Relaxed surfaces of Bi2InTaO7 (Imma)

Miller indices refer to the conventional cell with roughly a = 7.6 Å, b = 7.6 Å, c = 10.8 Å. A slab's termination, or an adsorbate's site, needn't be the most stable one. Unless it was free, the lattice is the bulk crystal's, which may come from another functional.

A (011) slab (16 Bi, 8 In, 56 O and 8 Ta atoms), relaxed in r2SCAN with the first 36 atoms held:
88
Lattice="7.5449 0 0 0.1162 13.0004 0 0 0 27.2631" pbc="T T F"
Bi 3.765 2.152 11.8
In 7.538 2.152 11.8
Ta 1.908 5.402 11.8
In 5.68 5.402 11.8
In 3.823 8.652 11.8
Bi 7.596 8.652 11.8
In 1.966 11.902 11.8
Ta 5.739 11.902 11.8
O 5.949 0.767 12.418
O 1.673 0.956 12.414
O 3.682 4.736 12.418
O 2.235 7.268 12.418
O 5.503 7.456 12.414
O 7.512 11.236 12.418
O 1.307 5.058 13.632
O 5.138 11.558 13.632
O 7.42 2.56 13.954
O 5.973 5.092 13.954
O 3.705 9.061 13.954
O 2.259 11.593 13.954
O 3.795 2.169 14.147
O 0.081 8.669 14.147
Bi 1.863 1.064 14.891
Bi 5.635 1.064 14.891
Bi 3.778 4.314 14.891
Ta 7.55 4.314 14.891
Bi 1.921 7.565 14.891
Bi 5.693 7.565 14.891
Ta 3.836 10.815 14.891
Bi 7.608 10.815 14.891
O 3.761 6.46 15.635
O 7.591 12.96 15.635
O 1.583 3.537 15.828
O 0.136 6.068 15.828
O 5.413 10.037 15.828
O 3.967 12.569 15.828
O 3.612 6.865 7.197
O 1.356 0.848 7.526
Bi 3.806 0.219 7.741
O 7.507 11.165 7.695
O 5.939 0.633 7.795
O 3.983 11.269 8.447
Ta 0.159 12.883 8.482
O 7.452 4.294 8.551
Bi 1.716 2.853 8.837
O 3.961 4.414 8.756
Bi 5.643 3.088 8.861
Ta 3.854 6.416 8.873
Bi 5.868 10.12 8.905
Bi 0.116 6.383 8.95
Bi 2.086 9.985 9.005
O 3.6 1.582 9.426
O 5.637 6.3 9.63
O 0.132 8.76 9.579
O 3.702 8.228 9.673
O 1.522 12.001 9.694
O 0.155 1.584 9.755
O 2.224 5.962 9.903
O 6.389 12.018 9.951
O 5.86 3.394 11.061
O 1.653 3.508 11.119
O 0.097 5.988 11.192
O 2.19 9.871 11.206
O 5.463 9.957 11.228
O 3.966 12.47 11.448
O 6.188 3.55 16.102
O 2.318 10.035 16.081
O 3.917 4.2 17.129
O 5.558 1.265 17.178
O 2.129 1.213 17.358
O 1.828 7.703 17.37
O 6.017 7.729 17.392
In 3.857 0.075 17.923
Bi 3.555 6.393 17.949
In 7.58 6.41 17.899
Bi 7.384 0.302 17.99
In 2.084 3.215 17.966
Ta 5.634 3.286 18.028
In 5.74 9.747 18.019
Ta 2.137 9.817 17.989
O 2.501 11.591 18.394
O 5.644 11.829 18.372
O 7.424 2.49 18.503
O 1.728 5.23 18.486
O 0.321 9.769 18.456
O 6.15 4.983 18.627
O 3.762 9.097 18.669
O 4.199 2.531 19.001

A (110) slab (16 Bi, 8 In, 56 O and 8 Ta atoms), relaxed in r2SCAN with the first 30 atoms held:
88
Lattice="10.6521 0 0 0 10.688 0 0 0 25.5513" pbc="T T F"
Ta 2.759 0 11.444
Bi 8.086 0 11.444
Bi 0.096 2.672 11.444
In 5.422 2.672 11.444
Bi 2.759 5.344 11.444
Ta 8.086 5.344 11.444
In 0.096 8.016 11.444
Bi 5.422 8.016 11.444
O 6.922 4 12.344
O 1.596 9.344 12.344
O 1.874 1.344 12.619
O 7.2 6.688 12.619
O 9.433 1.385 12.776
O 4.107 3.733 12.776
O 9.433 4.849 12.776
O 4.107 6.729 12.776
O 9.433 9.077 12.776
O 4.107 10.193 12.776
O 6.34 1.344 12.933
O 1.014 6.688 12.933
O 1.292 4 13.207
O 6.618 9.344 13.207
Bi 0.129 0 14.107
Ta 5.455 0 14.107
In 2.792 2.672 14.107
Bi 8.118 2.672 14.107
Ta 0.129 5.344 14.107
Bi 5.455 5.344 14.107
Bi 2.792 8.016 14.107
In 8.118 8.016 14.107
O 4.113 4.851 7.412
O 9.456 0.458 7.73
O 4.61 1.774 7.664
O 6.273 6.86 7.708
O 10.011 3.312 7.764
O 1.26 9.248 8.171
Bi 3.228 3.169 8.33
O 6.858 4.018 8.269
Ta 5.575 5.328 8.538
In 8.374 2.443 8.664
Bi 10.469 4.991 8.808
Bi 5.273 0.326 8.938
Bi 7.957 7.646 8.881
Ta 0.031 10.521 8.927
In 2.656 7.982 9.061
O 4.195 6.674 9.707
O 6.801 1.533 9.887
O 4.491 3.982 9.937
O 1.484 0.609 10.041
O 1.326 4.064 9.955
O 6.907 9.034 9.984
O 9.743 9.308 9.999
O 9.58 1.272 10.145
O 6.766 6.064 10.137
O 9.017 4.059 10.214
O 1.404 6.895 10.228
O 3.644 9.363 10.252
O 4.149 1.208 10.588
O 9.226 6.717 10.64
O 4.314 1.372 14.911
O 9.391 6.552 14.964
O 1.484 1.551 15.323
O 9.896 4.019 15.3
O 4.524 9.403 15.337
O 6.774 0.72 15.414
O 3.961 6.616 15.406
O 1.404 5.953 15.51
O 6.633 3.69 15.567
O 3.797 3.964 15.553
O 9.05 9.326 15.614
O 1.562 9.408 15.597
O 6.739 6.877 15.664
O 9.346 1.33 15.844
In 0.232 2.638 16.49
Ta 2.858 5.177 16.624
Bi 8.268 5.67 16.613
Bi 5.583 2.302 16.67
Bi 3.071 10.335 16.743
In 5.166 7.787 16.887
Ta 7.966 10.672 17.014
Bi 10.312 8.513 17.222
O 6.682 9.362 17.283
O 1.628 3.904 17.381
O 7.268 1.516 17.843
O 4.084 5.802 17.821
O 3.529 8.656 17.787
O 8.931 7.118 17.887
O 9.427 10.195 18.139

A (011) slab (8 Bi, 4 In, 28 O and 4 Ta atoms), relaxed in r2SCAN with the first 18 atoms held:
44
Lattice="7.4866 0 0 3.7433 6.5508 0 0 0 26.0497" pbc="T T F"
Bi 1.872 3.252 11.159
Bi 5.615 3.252 11.159
Ta 3.743 6.528 11.159
Bi 7.487 6.528 11.159
O 7.487 4.302 11.903
O 1.458 0.961 12.096
O 6.029 0.961 12.096
O 3.743 5.029 12.418
O 3.743 0.196 13.636
O 2.285 3.127 13.632
O 5.201 3.127 13.632
In 1.872 1.061 14.25
In 5.615 1.061 14.25
Ta 3.743 4.337 14.25
Bi 7.487 4.337 14.25
O 7.487 1.927 14.863
O 5.201 5.546 14.868
O 9.772 5.546 14.868
O 1.388 0.796 7.395
O 6.099 0.796 7.395
O 3.743 4.634 7.632
Bi 3.743 2.504 7.816
Ta 7.487 1.927 8.009
O 6.071 3.35 7.985
O 8.902 3.35 7.985
In 5.632 5.439 8.117
In 9.341 5.439 8.117
O 7.487 6.145 8.684
O 7.487 1.581 9.867
O 3.743 2.388 9.967
O 5.214 5.527 10.231
O 9.759 5.527 10.231
O 3.743 3.398 15.88
O 2.272 1.127 16.313
O 5.215 1.127 16.313
O 7.487 4.693 16.354
Bi 7.487 2.28 17.285
Bi 5.719 5.808 17.343
Bi 9.255 5.808 17.343
Ta 3.743 2.202 17.514
O 7.487 0.249 17.886
O 2.215 2.989 18.226
O 5.272 2.989 18.226
O 3.743 0.354 18.325

A (101) slab (16 Bi, 8 In, 56 O and 8 Ta atoms), relaxed in r2SCAN with the first 40 atoms held:
88
Lattice="7.5449 0 0 -0.0654 13.1056 0 0 0 27.1638" pbc="T T F"
O 1.256 2.92 11.333
O 4.996 9.473 11.333
Ta 1.857 1.078 11.617
In 5.63 1.078 11.617
Bi 3.727 4.355 11.617
Ta 7.5 4.355 11.617
In 1.825 7.631 11.617
Ta 5.597 7.631 11.617
Ta 3.694 10.908 11.617
Bi 7.467 10.908 11.617
O 6.198 5.79 11.9
O 2.393 12.342 11.9
O 3.631 1.882 12.04
O 1.532 5.497 12.04
O 7.37 8.435 12.04
O 5.272 12.049 12.04
O 1.53 1.115 13.582
O 7.369 4.053 13.582
O 5.27 7.667 13.582
O 3.564 10.606 13.582
O 5.807 1.181 13.758
O 2.002 7.734 13.758
O 3.744 4.365 13.888
O 7.484 10.918 13.888
Bi 3.714 2.157 14.682
In 7.487 2.157 14.682
Bi 1.812 5.433 14.682
Bi 5.584 5.433 14.682
In 3.682 8.71 14.682
Bi 7.454 8.71 14.682
Bi 1.779 11.986 14.682
Bi 5.552 11.986 14.682
O 7.424 6.502 15.477
O 3.619 13.055 15.477
O 1.622 3.132 15.607
O 5.362 9.685 15.607
O 0.06 0.261 15.783
O 5.898 3.199 15.783
O 3.8 6.813 15.783
O 2.093 9.752 15.783
O 2.942 12.138 7.148
O 1.81 5.58 7.387
O 3.875 2.368 7.574
O 5.941 5.34 7.566
O 7.368 2.168 7.844
O 4.336 9.286 7.888
Bi 1.991 3.421 8.075
Bi 6.366 9.215 8.224
Bi 2.647 10.449 8.281
In 3.768 0.415 8.44
Bi 5.706 3.431 8.548
In 0.02 6.229 8.473
Bi 3.353 6.579 8.563
Bi 7.517 0.285 8.79
O 3.336 4.557 9.396
O 1.561 7.369 9.435
O 6.938 10.787 9.397
O 5.524 0.801 9.472
O 2.102 1.035 9.591
O 6.202 7.608 9.633
O 0.138 4.58 9.695
O 3.691 11.543 9.71
O 0.062 0.327 11.069
O 3.84 6.875 11.109
O 2.189 9.721 11.245
O 5.926 3.193 11.304
O 1.741 11.922 16.881
O 3.846 2.213 17.095
O 5.423 5.385 17.222
O -0.015 8.912 17.314
O 5.939 11.835 17.257
Ta 3.725 6.627 17.634
Bi 3.599 0.134 17.701
In 1.939 3.137 17.7
In 5.53 9.8 17.686
Ta 1.777 9.988 17.678
Ta 0.025 12.881 17.654
Ta 5.856 3.131 17.827
O 2.622 5.151 17.817
Bi 7.166 6.588 17.77
O 2.457 8 17.97
O 6.449 1.26 18.133
O 1.604 1.039 18.203
O 0.036 3.896 18.164
O 5.276 7.721 18.317
O 3.526 10.387 18.263
O 0.551 11.181 18.712
O 4.824 3.554 19.196

A (112) slab (12 Bi, 6 In, 42 O and 6 Ta atoms), relaxed in r2SCAN with the first 22 atoms held:
66
Lattice="7.5449 0 0 -0.0908 10.6517 0 0 0 25.0415" pbc="T T F"
O 3.629 0.852 11.234
O 7.345 8.841 11.222
O 0.004 1.283 11.305
Bi 1.844 2.615 11.339
Bi 5.617 2.615 11.339
In 1.799 7.94 11.339
Ta 5.572 7.94 11.339
O 3.685 3.946 11.374
O 0.06 4.377 11.445
O 3.798 7.039 11.456
O 6.172 6.598 12.632
O 1.507 6.438 12.914
O 5.245 9.101 12.926
O 1.976 9.257 13.031
Bi 3.702 5.261 13.225
Ta 7.474 5.261 13.225
In 3.656 10.587 13.225
Bi 7.429 10.587 13.225
O 5.427 1.265 13.42
O 2.159 1.421 13.525
O 5.897 4.084 13.537
O 1.231 3.925 13.819
O 3.625 2.98 6.917
Bi 5.979 7.439 6.887
O 0.15 2.47 6.976
O 7.027 5.766 7.359
In 5.676 2.816 7.585
Ta 1.906 2.703 7.681
O 3.486 9.856 7.667
O 4.081 7.009 7.835
Bi 2.13 8.117 7.805
O 7.258 8.718 7.972
O 5.206 1.202 8.823
O 2.193 1.348 8.897
O 1.679 4.043 8.885
O 5.819 3.967 9.252
Ta 3.834 0.014 9.371
In -0.017 5.345 9.412
O 1.677 6.731 9.54
Bi 7.402 10.232 9.534
Bi 3.982 5.592 9.583
O 2.002 9.42 9.684
O 5.933 6.668 9.88
O 4.977 9.378 10.041
O 3.593 3.55 15.004
O 7.311 6.178 14.996
In 5.597 2.577 15.084
O 3.798 9.593 15.119
O 0.06 1.52 15.18
Ta 1.859 2.574 15.236
O 3.755 6.374 15.332
O 7.443 9.367 15.501
Bi 5.649 7.804 15.584
Bi 1.768 7.82 15.733
O 2.687 1.241 16.346
O 5.307 1.137 16.63
O 1.196 3.602 16.623
O 5.821 3.941 16.66
Ta 3.746 10.353 16.765
In 7.447 5.229 16.92
Bi 7.193 0.182 16.997
Bi 4.046 5.068 17.03
O 1.462 6.488 17.304
O 5.679 6.48 17.332
O 2.354 9.273 17.389
O 5.345 9.376 17.351
